Relaxed structures: Fm-3m Au(111) on P41212 SiO2(101)

6 cells of Au(111) on 1 of SiO2(101), with [1-21] along [010]; the film is strained by −1.6% and −3.0% in the plane and +3.1% along its normal. The learned potential PET-MAD placed the film on the substrate, for up to three pairs of terminations. DFT then relaxed up to 6 Å on each side of the interface, with the rest of the substrate held and the rest of the film rigid, and the same atoms of each slab alone.

The slab of P41212 SiO2(101) alone (40 O and 20 Si atoms), relaxed in r2SCAN+rVV10:
60
Lattice="4.9536 0 0 0 8.4577 0 0 0 33.6" pbc="T T F"
O 3.907 5.023 6.791
O 3.921 7.579 7.944
Si 4.208 5.911 8.007
O 0.823 5.942 8.546
O 2.117 0.856 8.757
O 4.556 1.629 8.756
Si 1.109 2.041 8.864
Si 3.637 0.254 8.992
O 1.571 3.469 9.209
O 3.326 5.465 9.368
Si 1.78 5.123 9.501
O 3.789 8.297 10.534
O 1.321 5.317 11.026
Si 3.987 0.318 12.072
O 3.653 1.9 12.074
O 0.569 0.077 12.504
Si 0.964 4.868 12.515
O 4.385 4.381 12.608
O 1.908 3.646 12.981
Si 3.441 3.158 13.074
O 3.046 7.95 13.085
O 1.174 6.131 13.494
Si 1.513 7.708 13.518
O 3.779 2.687 14.579
O 1.302 8.242 15.025
Si 3.989 3.22 16.085
O 3.651 4.797 16.11
O 0.569 2.978 16.519
Si 0.964 7.77 16.53
O 4.385 7.282 16.623
O 1.908 6.547 16.996
O 3.046 2.393 17.1
Si 3.441 6.06 17.089
O 1.174 0.575 17.509
Si 1.513 2.152 17.533
O 3.779 5.588 18.594
O 1.302 2.685 19.04
Si 3.989 6.121 20.1
O 3.651 7.698 20.125
Si 0.964 2.213 20.545
O 0.569 5.88 20.534
O 4.385 1.726 20.638
O 1.908 0.991 21.011
Si 3.441 0.503 21.104
O 3.046 5.295 21.115
O 1.172 3.475 21.53
Si 1.51 5.055 21.558
O 3.817 0.051 22.579
O 1.316 5.504 23.099
Si 4.348 0.232 24.092
O 0.938 8.299 24.12
O 4.129 1.883 24.386
Si 1.243 5.115 24.663
Si 3.693 3.29 24.827
O 2.209 3.773 24.871
O 4.716 4.458 24.953
O 3.393 7.863 25.042
Si 1.808 7.96 25.535
O 1.514 6.29 25.663
O 1.454 0.508 26.632

The strained slab of Fm-3m Au(111) alone (30 Au atoms), relaxed in r2SCAN+rVV10:
30
Lattice="4.9536 0 0 0 8.4577 0 0 0 23.04" pbc="T T F"
Au 3.177 0.299 6.637
Au 0.7 1.708 6.636
Au 3.177 3.118 6.636
Au 0.7 4.527 6.636
Au 3.176 5.937 6.637
Au 0.7 7.347 6.638
Au 4.841 0.295 9.109
Au 2.364 1.704 9.108
Au 4.841 3.114 9.109
Au 2.364 4.523 9.109
Au 4.842 5.933 9.109
Au 2.365 7.343 9.109
Au 1.601 0.291 11.525
Au 4.078 1.701 11.525
Au 1.601 3.111 11.525
Au 4.078 4.52 11.525
Au 1.601 5.93 11.525
Au 4.078 7.339 11.525
Au 3.252 0.285 13.979
Au 0.776 1.695 13.979
Au 3.252 3.104 13.979
Au 0.776 4.514 13.979
Au 3.252 5.924 13.979
Au 0.776 7.333 13.979
Au 4.904 0.286 16.497
Au 2.427 1.695 16.497
Au 4.904 3.105 16.497
Au 2.427 4.514 16.497
Au 4.904 5.924 16.497
Au 2.427 7.334 16.497
